Relaxed surfaces of YHfB4 (Pmmm)

Miller indices refer to the conventional cell with roughly a = 3.2 Å, b = 3.6 Å, c = 5.6 Å. A slab's termination, or an adsorbate's site, needn't be the most stable one. Unless it was free, the lattice is the bulk crystal's, which may come from another functional.

A (012) slab (16 B, 4 Hf and 4 Y atoms), relaxed in r2SCAN:
24
Lattice="3.2054 0 0 0 9.2127 0 0 0 22.788" pbc="T T F"
B 0 8.851 7.581
B 1.603 8.369 7.792
Y 0 5.97 7.903
B 1.603 3.937 8
Hf 1.603 1.512 8.122
B 0 3.375 8.534
B 0 2.147 9.952
B 1.603 6.514 10.043
Y 0 8.681 10.168
Hf 1.603 4.11 10.362
B 1.603 1.551 10.628
B 0 6.057 10.633
B 1.603 0.269 12.16
B 0 4.976 12.155
Hf 1.603 6.923 12.426
Y 0 2.353 12.62
B 1.603 4.519 12.745
B 0 8.887 12.836
B 0 7.658 14.254
Hf 1.603 0.308 14.666
B 1.603 7.096 14.788
Y 0 5.063 14.885
B 1.603 2.664 14.996
B 0 2.182 15.207

A (012) slab with O added as an adsorbate (32 B, 8 Hf, 1 O and 8 Y atoms), relaxed in r2SCAN with the first 24 atoms held:
49
Lattice="6.4108 0 0 0 9.2127 0 0 0 22.788" pbc="T T F"
B 0 8.851 6.331
B 3.205 8.851 6.331
B 1.603 8.369 6.542
B 4.808 8.369 6.542
B 1.603 3.937 6.75
B 4.808 3.937 6.75
Y 0 5.97 6.653
Y 3.205 5.97 6.653
Hf 1.603 1.512 6.872
Hf 4.808 1.512 6.872
B 0 3.375 7.284
B 3.205 3.375 7.284
B 0 2.147 8.702
B 3.205 2.147 8.702
B 1.603 6.514 8.793
B 4.808 6.514 8.793
Y 0 8.681 8.918
Y 3.205 8.681 8.918
Hf 1.603 4.11 9.112
Hf 4.808 4.11 9.112
B 1.603 1.551 9.378
B 4.808 1.551 9.378
B 0 6.057 9.383
B 3.205 6.057 9.383
B 1.603 0.271 10.911
B 4.808 0.26 10.909
B 3.207 4.97 10.899
B 6.409 4.97 10.899
Hf 1.603 6.923 11.195
Hf 4.808 6.918 11.181
Y 3.206 2.348 11.366
Y 6.41 2.347 11.366
B 1.603 4.536 11.513
B 4.808 4.52 11.475
B 0.006 8.879 11.591
B 3.2 8.879 11.59
B 3.224 7.684 13.011
B 6.393 7.684 13.011
Hf 1.603 0.343 13.397
Hf 4.808 0.32 13.405
B 4.808 7.115 13.553
Y 0.003 5.013 13.666
Y 3.203 5.013 13.666
B 1.603 7.135 13.675
B 1.603 2.673 13.751
B 4.808 2.685 13.767
B 0 2.192 13.95
B 3.205 2.192 13.95
O 1.603 6.161 14.685

A (012) slab with O added as an adsorbate (32 B, 8 Hf, 1 O and 8 Y atoms), relaxed in r2SCAN with the first 24 atoms held:
49
Lattice="6.4108 0 0 0 9.2127 0 0 0 22.788" pbc="T T F"
B 0 8.851 6.331
B 3.205 8.851 6.331
B 1.603 8.369 6.542
B 4.808 8.369 6.542
B 1.603 3.937 6.75
B 4.808 3.937 6.75
Y 0 5.97 6.653
Y 3.205 5.97 6.653
Hf 1.603 1.512 6.872
Hf 4.808 1.512 6.872
B 0 3.375 7.284
B 3.205 3.375 7.284
B 0 2.147 8.702
B 3.205 2.147 8.702
B 1.603 6.514 8.793
B 4.808 6.514 8.793
Y 0 8.681 8.918
Y 3.205 8.681 8.918
Hf 1.603 4.11 9.112
Hf 4.808 4.11 9.112
B 1.603 1.551 9.378
B 4.808 1.551 9.378
B 0 6.057 9.383
B 3.205 6.057 9.383
B 1.609 0.311 10.866
B 4.802 0.311 10.866
B 0 4.996 10.964
B 3.206 4.996 10.964
Y 3.205 2.37 11.239
Hf 1.606 6.951 11.19
Hf 4.804 6.951 11.19
Y 0 2.374 11.26
B 0 8.983 11.586
B 3.206 8.956 11.552
B 1.599 4.445 11.664
B 4.812 4.445 11.664
B 0 7.816 12.986
B 3.206 7.866 13.02
B 1.628 3.117 13.203
B 4.783 3.117 13.204
Hf 1.591 0.558 13.414
Hf 4.82 0.558 13.414
B 1.603 7.31 13.537
B 4.808 7.309 13.537
B 3.206 2.497 13.708
Y 0 5.314 13.692
Y 3.205 5.28 13.69
B 0 2.525 13.804
O 0 1.367 14.649

A (012) slab with B2Y8 beyond the crystal's formula (34 B, 8 Hf and 16 Y atoms), relaxed in r2SCAN:
58
Lattice="6.4108 0 0 0 9.2127 0 0 0 30.886" pbc="T T F"
Y 1.748 8.201 9.697
Y 4.883 8.201 9.697
Y 0.111 2.994 9.935
Y 3.316 2.929 9.956
B 0.111 0.564 10.554
B 0.111 8.502 11.744
B 3.316 8.429 11.763
B 1.717 3.607 11.85
B 4.914 3.607 11.85
Y 0.111 5.791 11.959
Y 3.316 5.774 11.951
Hf 1.7 1.228 12.241
Hf 4.932 1.228 12.241
B 1.722 7.86 12.386
B 4.91 7.86 12.386
B 3.316 3.145 12.551
B 0.111 3.17 12.566
B 0.111 2.067 13.973
B 3.316 2.075 13.993
B 1.712 6.586 13.951
B 4.92 6.586 13.951
Hf 1.715 4.089 14.341
Hf 4.917 4.089 14.341
Y 0.111 8.658 14.323
Y 3.316 8.651 14.319
B 1.715 1.506 14.689
B 4.917 1.506 14.689
B 0.111 6.049 14.694
B 3.316 6.043 14.685
B 1.715 0.315 16.197
B 4.917 0.315 16.197
B 0.111 4.985 16.192
B 3.316 4.991 16.201
Hf 1.715 6.945 16.545
Hf 4.917 6.945 16.545
Y 0.111 2.375 16.563
Y 3.316 2.382 16.567
B 1.712 4.448 16.934
B 4.92 4.448 16.934
B 0.111 8.967 16.913
B 3.316 8.959 16.893
B 0.111 7.863 18.32
B 3.316 7.888 18.335
B 1.722 3.174 18.5
B 4.91 3.174 18.5
Hf 1.7 0.593 18.645
Hf 4.932 0.593 18.645
Y 0.111 5.243 18.927
Y 3.316 5.26 18.935
B 1.717 7.426 19.036
B 4.914 7.426 19.036
B 0.111 2.532 19.142
B 3.316 2.604 19.123
B 0.111 1.257 20.332
Y 3.316 8.104 20.93
Y 0.111 8.039 20.951
Y 1.748 2.833 21.189
Y 4.883 2.833 21.189

A (012) slab with HfY3 beyond the crystal's formula (16 B, 5 Hf and 7 Y atoms), relaxed in r2SCAN:
28
Lattice="3.2054 0 0 0 9.2127 0 0 0 28.6594" pbc="T T F"
Y 0 0.343 7.771
B 1.603 0.995 9.707
Y 0 3.099 9.95
Hf 1.603 7.82 9.889
B 0 0.455 10.368
B 0 8.453 11.717
B 1.603 3.625 11.923
Y 0 5.77 11.961
Hf 1.603 1.213 12.185
B 1.603 7.851 12.392
B 0 3.142 12.595
B 1.603 6.618 13.898
B 0 2.073 14.05
Hf 1.603 4.071 14.33
Y 0 8.677 14.33
B 0 6.068 14.609
B 1.603 1.523 14.761
B 0 4.999 16.064
B 1.603 0.29 16.267
Hf 1.603 6.928 16.475
Y 0 2.371 16.698
B 1.603 4.516 16.737
B 0 8.9 16.942
B 0 7.686 18.291
Y 0 5.042 18.71
Hf 1.603 0.321 18.77
B 1.603 7.146 18.952
Y 0 7.798 20.889

A (012) slab with B4Y8 beyond the crystal's formula (36 B, 8 Hf and 16 Y atoms), relaxed in r2SCAN:
60
Lattice="6.4108 0 0 0 9.2127 0 0 0 30.886" pbc="T T F"
B 1.53 1.01 9.687
Y 1.437 7.71 9.699
Y 4.482 8.586 9.699
Y 3.168 3.02 9.903
Y 0.034 3.052 9.94
B 0.137 0.502 10.482
B 6.364 8.466 11.692
B 3.161 8.375 11.792
B 1.617 3.64 11.909
B 4.814 3.624 11.87
Y 3.223 5.776 11.959
Y 6.387 5.777 12.005
Hf 1.63 1.215 12.186
Hf 4.856 1.255 12.239
B 1.589 7.819 12.395
B 4.778 7.886 12.379
B 3.215 3.142 12.55
B 0.017 3.165 12.573
B 0.013 2.061 13.976
B 3.211 2.076 13.99
B 1.589 6.587 13.962
B 4.806 6.586 13.962
Hf 1.608 4.086 14.349
Hf 4.816 4.078 14.345
Y 3.197 8.659 14.315
Y 6.404 8.663 14.317
B 1.609 1.511 14.687
B 4.811 1.507 14.69
B 3.203 6.042 14.685
B 6.41 6.049 14.697
B 1.6 0.313 16.196
B 4.801 0.31 16.199
B 0.001 4.985 16.189
B 3.208 4.992 16.201
Hf 4.803 6.947 16.537
Hf 1.595 6.955 16.541
Y 0.007 2.371 16.569
Y 3.214 2.374 16.571
B 1.605 4.447 16.924
B 4.822 4.447 16.924
B 3.2 8.957 16.896
B 6.398 8.972 16.91
B 3.195 7.891 18.336
B 6.394 7.868 18.313
B 1.633 3.147 18.507
B 4.822 3.215 18.491
Hf 1.555 0.566 18.647
Hf 4.781 0.605 18.7
Y 0.024 5.256 18.881
Y 3.188 5.257 18.927
B 1.597 7.409 19.016
B 4.794 7.393 18.977
B 3.249 2.658 19.094
B 0.047 2.568 19.194
B 6.274 1.318 20.404
Y 6.377 7.982 20.946
Y 3.243 8.013 20.983
B 4.881 0.811 21.199
Y 1.928 2.447 21.187
Y 4.974 3.323 21.187
